Relaxed structures: I41/a SrMoO4(001) on I-4 Cu2ZnSnS4(100)

2 cells of SrMoO4(001) on 1 of Cu2ZnSnS4(100), with [100] along [010]; the film is strained by +0.1% and −0.1% in the plane and +0.3% along its normal. The learned potential PET-MAD placed the film on the substrate, for up to three pairs of terminations. DFT then relaxed up to 6 Å on each side of the interface, with the rest of the substrate held and the rest of the film rigid, and the same atoms of each slab alone.

The interface (18 Cu, 14 Mo, 56 O, 36 S, 9 Sn, 14 Sr and 9 Zn atoms), relaxed in r2SCAN+rVV10:
156
Lattice="5.3958 0 0 0 10.7689 0 0 0 60.48" pbc="T T F"
S 1.429 9.623 7.34
S 3.938 6.584 7.404
Sn 2.661 8.156 8.653
Cu 0.255 10.191 9.046
Zn 5.148 5.97 9.104
Cu 2.686 2.675 9.872
S 1.24 1.166 10.198
S 4.138 4.163 10.25
S 1.423 6.748 10.348
S 4.058 9.38 10.328
Cu 2.729 5.372 11.625
Cu 0.019 8.05 11.609
Zn 2.709 10.719 11.622
Sn 0.029 2.676 11.713
S 4.102 6.687 12.924
S 1.262 9.462 12.963
S 3.975 1.28 13.087
S 1.463 4.11 13.059
Cu 0 0 14.351
Cu 2.698 2.692 14.351
Zn 0 5.385 14.351
Sn 2.698 8.077 14.351
S 1.393 1.3 15.621
S 3.968 4.085 15.656
S 4.125 9.469 15.744
S 1.305 6.684 15.778
Zn 2.698 0 17.049
Sn 0 2.692 17.049
Cu 2.698 5.385 17.049
Cu 0 8.077 17.049
S 4.091 6.684 18.319
S 1.428 4.085 18.442
S 1.27 9.469 18.354
S 4.003 1.3 18.476
Cu 0 0 19.747
Cu 2.698 2.692 19.747
Zn 0 5.385 19.747
Sn 2.698 8.077 19.747
S 1.393 1.3 21.017
S 3.968 4.085 21.052
S 4.125 9.469 21.139
S 1.305 6.684 21.174
Zn 2.698 0 22.445
Sn 0 2.692 22.445
Cu 2.698 5.385 22.445
Cu 0 8.077 22.445
S 4.091 6.684 23.715
S 1.27 9.469 23.75
S 1.428 4.085 23.837
S 4.003 1.3 23.872
Cu 0 0 25.142
Cu 2.698 2.692 25.142
Zn 0 5.385 25.142
Sn 2.698 8.077 25.142
S 1.387 1.317 26.37
S 3.96 4.078 26.458
S 4.156 9.442 26.52
S 1.358 6.639 26.589
Zn 2.77 0.072 27.737
Sn 0.097 2.783 27.842
Cu 5.374 7.982 27.837
Cu 2.683 5.256 27.986
S 1.248 9.569 28.963
S 4.133 6.638 29.186
S 4.084 1.289 29.263
S 1.151 4.285 29.397
Cu 2.668 2.838 29.564
Sn 2.552 8.098 30.307
Cu 5.066 10.354 30.285
Zn 4.906 6.816 31.509
S 1.687 6.485 31.798
S 4.17 9.072 31.822
O 4.311 5.948 33.266
O 4.391 0.939 33.494
O 1.176 4.208 33.529
O 1.327 10.043 33.48
Sr 2.687 8.009 34.343
Sr 2.715 2.486 34.446
Mo 0.035 5.165 34.428
Mo 0.066 10.728 34.479
O 0.842 6.487 35.314
O 4.604 9.37 35.29
O 4.502 3.996 35.403
O 0.907 1.142 35.538
O 3.479 6.535 36.302
O 3.537 1.121 36.375
O 1.89 3.99 36.355
O 1.933 9.352 36.376
Mo 2.699 5.273 37.288
Sr 5.387 7.955 37.305
Mo 2.7 10.643 37.332
Sr 0.002 2.58 37.374
O 1.465 0.636 38.347
O 3.953 4.534 38.297
O 1.444 6.031 38.28
O 3.962 9.884 38.314
O 3.981 1.836 39.327
O 1.423 3.314 39.327
O 3.981 7.221 39.327
O 1.423 8.698 39.327
Mo 2.701 2.574 40.313
Sr 0.002 5.266 40.31
Mo 2.701 7.958 40.313
Sr 0.002 10.65 40.31
O 1.938 1.31 41.297
O 3.464 3.835 41.3
O 1.938 6.694 41.297
O 3.464 9.219 41.3
O 4.635 1.312 42.303
O 0.767 3.835 42.302
O 4.635 6.696 42.303
O 0.767 9.22 42.302
Mo 0.002 2.574 43.289
Sr 2.701 5.266 43.291
Mo 0.002 7.959 43.289
Sr 2.701 10.651 43.291
O 1.28 1.834 44.274
O 4.12 3.313 44.275
O 1.28 7.218 44.274
O 4.12 8.698 44.275
O 4.121 0.622 45.291
O 1.283 4.529 45.291
O 4.121 6.006 45.291
O 1.283 9.913 45.291
Sr 2.7 2.574 46.273
Mo 0.003 5.266 46.276
Sr 2.7 7.958 46.273
Mo 0.003 10.65 46.276
O 0.766 1.142 47.263
O 4.636 4.002 47.26
O 0.766 6.527 47.263
O 4.636 9.386 47.26
O 3.462 1.142 48.276
O 1.938 4.006 48.275
O 3.462 6.527 48.276
O 1.938 9.39 48.275
Sr 0.001 2.574 49.259
Mo 2.699 5.267 49.26
Sr 0.001 7.958 49.259
Mo 2.699 10.651 49.26
O 1.429 0.67 50.224
O 3.97 4.478 50.221
O 1.429 6.055 50.224
O 3.97 9.862 50.221
O 1.409 3.419 51.241
O 1.409 8.803 51.241
O 3.994 1.732 51.251
O 3.994 7.117 51.251
Mo 2.698 2.576 52.167
Sr 0.001 5.266 52.182
Mo 2.698 7.96 52.167
Sr 0.001 10.65 52.182
O 1.863 1.393 53.153
O 3.529 3.763 53.154
O 1.863 6.777 53.153
O 3.529 9.147 53.154

The strained slab of I41/a SrMoO4(001) alone (14 Mo, 56 O and 14 Sr atoms), relaxed in r2SCAN+rVV10:
84
Lattice="5.3958 0 0 0 10.7689 0 0 0 33.6" pbc="T T F"
O 4.222 0.69 6.938
O 1.194 4.405 6.937
O 4.222 6.074 6.938
O 1.194 9.79 6.937
Sr 2.709 2.549 7.907
Mo 0.011 5.24 7.923
Sr 2.709 7.933 7.907
Mo 0.011 10.625 7.923
O 0.861 1.145 8.844
O 4.561 3.952 8.848
O 0.861 6.529 8.844
O 4.561 9.337 8.848
O 3.502 1.129 9.868
O 1.923 3.968 9.866
O 3.502 6.513 9.868
O 1.923 9.352 9.866
Sr 0.015 2.547 10.833
Mo 2.713 5.239 10.826
Sr 0.015 7.931 10.833
Mo 2.713 10.624 10.826
O 1.451 0.604 11.815
O 3.975 4.487 11.815
O 1.451 5.989 11.815
O 3.975 9.871 11.815
O 3.991 1.806 12.837
O 1.434 3.284 12.837
O 3.991 7.191 12.837
O 1.434 8.668 12.837
Mo 2.712 2.544 13.822
Sr 0.013 5.236 13.82
Mo 2.712 7.928 13.822
Sr 0.013 10.62 13.82
O 1.949 1.28 14.807
O 3.475 3.804 14.81
O 1.949 6.664 14.807
O 3.475 9.189 14.81
O 4.646 1.282 15.812
O 0.778 3.805 15.812
O 4.646 6.666 15.812
O 0.778 9.19 15.812
Mo 0.013 2.544 16.799
Sr 2.712 5.236 16.801
Mo 0.013 7.929 16.799
Sr 2.712 10.621 16.801
O 1.29 1.804 17.784
O 4.13 3.283 17.784
O 1.29 7.188 17.784
O 4.13 8.668 17.784
O 4.131 0.591 18.8
O 1.294 4.498 18.8
O 4.131 5.976 18.8
O 1.294 9.883 18.8
Sr 2.71 2.543 19.783
Mo 0.014 5.236 19.785
Sr 2.71 7.928 19.783
Mo 0.014 10.62 19.785
O 0.777 1.112 20.773
O 4.647 3.972 20.77
O 0.777 6.497 20.773
O 4.647 9.356 20.77
O 3.473 1.112 21.785
O 1.949 3.976 21.785
O 3.473 6.497 21.785
O 1.949 9.36 21.785
Sr 0.011 2.544 22.768
Mo 2.71 5.237 22.77
Sr 0.011 7.928 22.768
Mo 2.71 10.621 22.77
O 1.44 0.64 23.733
O 3.981 4.448 23.731
O 1.44 6.025 23.733
O 3.981 9.832 23.731
O 4.005 1.702 24.761
O 1.42 3.389 24.751
O 4.005 7.086 24.761
O 1.42 8.773 24.751
Mo 2.709 2.546 25.677
Sr 0.012 5.236 25.692
Mo 2.709 7.93 25.677
Sr 0.012 10.62 25.692
O 1.874 1.363 26.663
O 3.54 3.732 26.663
O 1.874 6.747 26.663
O 3.54 9.117 26.663

The interface (18 Cu, 14 Mo, 56 O, 36 S, 9 Sn, 14 Sr and 9 Zn atoms), relaxed in r2SCAN+rVV10:
156
Lattice="5.3958 0 0 0 10.7689 0 0 0 60.48" pbc="T T F"
S 1.843 4.797 7.541
S 3.369 6.274 7.645
Sn 2.123 8.341 8.755
Zn 5.387 5.524 8.93
Cu 2.264 3.329 9.13
Cu 0.347 10.395 9.52
S 1.499 1.409 10.063
S 4.068 4.079 10.216
S 4.008 9.297 10.228
S 1.252 6.74 10.439
Cu 2.706 5.37 11.534
Zn 2.773 10.751 11.527
Sn 0.036 2.68 11.618
Cu 5.345 8.118 11.681
S 4.066 6.667 12.886
S 1.294 9.521 12.896
S 4.011 1.289 13.012
S 1.458 4.083 12.994
Cu 0 0 14.291
Cu 2.698 2.692 14.291
Zn 0 5.385 14.291
Sn 2.698 8.077 14.291
S 1.393 1.3 15.561
S 3.968 4.085 15.596
S 1.305 6.684 15.718
S 4.125 9.469 15.684
Zn 2.698 0 16.989
Sn 0 2.692 16.989
Cu 2.698 5.385 16.989
Cu 0 8.077 16.989
S 4.091 6.684 18.259
S 1.27 9.469 18.294
S 4.003 1.3 18.416
S 1.428 4.085 18.382
Cu 0 0 19.687
Cu 2.698 2.692 19.687
Zn 0 5.385 19.687
Sn 2.698 8.077 19.687
S 1.393 1.3 20.957
S 3.968 4.085 20.992
S 1.305 6.684 21.114
S 4.125 9.469 21.08
Zn 2.698 0 22.385
Sn 0 2.692 22.385
Cu 2.698 5.385 22.385
Cu 0 8.077 22.385
S 4.091 6.684 23.655
S 1.27 9.469 23.69
S 4.003 1.3 23.812
S 1.428 4.085 23.777
Cu 0 0 25.082
Cu 2.698 2.692 25.082
Zn 0 5.385 25.082
Sn 2.698 8.077 25.082
S 1.388 1.284 26.353
S 3.936 4.092 26.385
S 1.31 6.691 26.496
S 4.102 9.52 26.475
Sn 5.344 2.656 27.735
Cu 0.044 8.168 27.737
Cu 2.692 5.423 27.816
Zn 2.597 10.722 27.827
S 4.143 6.773 28.943
S 1.368 4.04 29.105
S 1.429 9.28 29.176
S 3.89 1.372 29.295
Cu 5.141 10.449 29.808
Cu 3.086 3.207 30.269
Zn 0.073 5.525 30.309
Sn 3.361 8.424 30.698
S 2.011 6.227 31.645
S 3.592 4.777 31.697
O 3.841 1.795 33.201
O 1.823 9.149 33.194
O 1.379 3.345 33.284
O 4.217 7.604 33.285
Sr 0.125 0.131 34.204
Mo 2.73 2.713 34.21
Sr 0.126 5.462 34.17
Mo 2.901 8.255 34.267
O 3.573 4.055 35.06
O 2.044 6.917 35.094
O 1.971 1.479 35.267
O 3.689 9.498 35.279
O 4.752 6.904 36.146
O 0.936 9.436 36.125
O 4.729 1.527 36.152
O 0.871 4.083 36.169
Mo 0.117 2.79 37.126
Sr 2.827 5.476 37.1
Mo 0.137 8.183 37.105
Sr 2.822 0.112 37.175
O 1.368 2.048 38.137
O 4.236 3.54 38.1
O 1.405 7.428 38.084
O 4.293 8.933 38.124
O 4.245 0.842 39.129
O 1.407 4.749 39.129
O 4.245 6.226 39.129
O 1.407 10.133 39.129
Mo 0.127 0.102 40.114
Sr 2.824 2.794 40.112
Mo 0.127 5.486 40.114
Sr 2.824 8.178 40.112
O 0.891 1.363 41.102
O 4.761 4.222 41.099
O 0.891 6.747 41.102
O 4.761 9.607 41.099
O 3.589 1.363 42.104
O 2.061 4.224 42.104
O 3.589 6.748 42.104
O 2.061 9.608 42.104
Mo 2.824 0.102 43.09
Sr 0.128 2.795 43.093
Mo 2.824 5.487 43.09
Sr 0.128 8.179 43.093
O 1.546 0.841 44.076
O 4.102 4.746 44.076
O 1.546 6.226 44.076
O 4.102 10.13 44.076
O 4.105 2.057 45.092
O 1.547 3.534 45.092
O 4.105 7.441 45.092
O 1.547 8.918 45.092
Sr 0.126 0.102 46.075
Mo 2.825 2.794 46.077
Sr 0.126 5.486 46.075
Mo 2.825 8.178 46.077
O 2.063 1.53 47.062
O 3.589 4.055 47.065
O 2.063 6.915 47.062
O 3.589 9.439 47.065
O 4.76 1.534 48.077
O 0.888 4.055 48.077
O 4.76 6.918 48.077
O 0.888 9.439 48.077
Sr 2.823 0.102 49.06
Mo 0.125 2.795 49.062
Sr 2.823 5.486 49.06
Mo 0.125 8.179 49.062
O 1.396 2.006 50.023
O 4.251 3.583 50.025
O 1.396 7.39 50.023
O 4.251 8.967 50.025
O 4.232 0.947 51.042
O 4.232 6.331 51.042
O 1.421 4.644 51.052
O 1.421 10.029 51.052
Mo 0.125 0.104 51.969
Sr 2.823 2.794 51.984
Mo 0.125 5.488 51.969
Sr 2.823 8.178 51.984
O 0.955 1.291 52.955
O 4.686 4.305 52.955
O 0.955 6.675 52.955
O 4.686 9.69 52.955
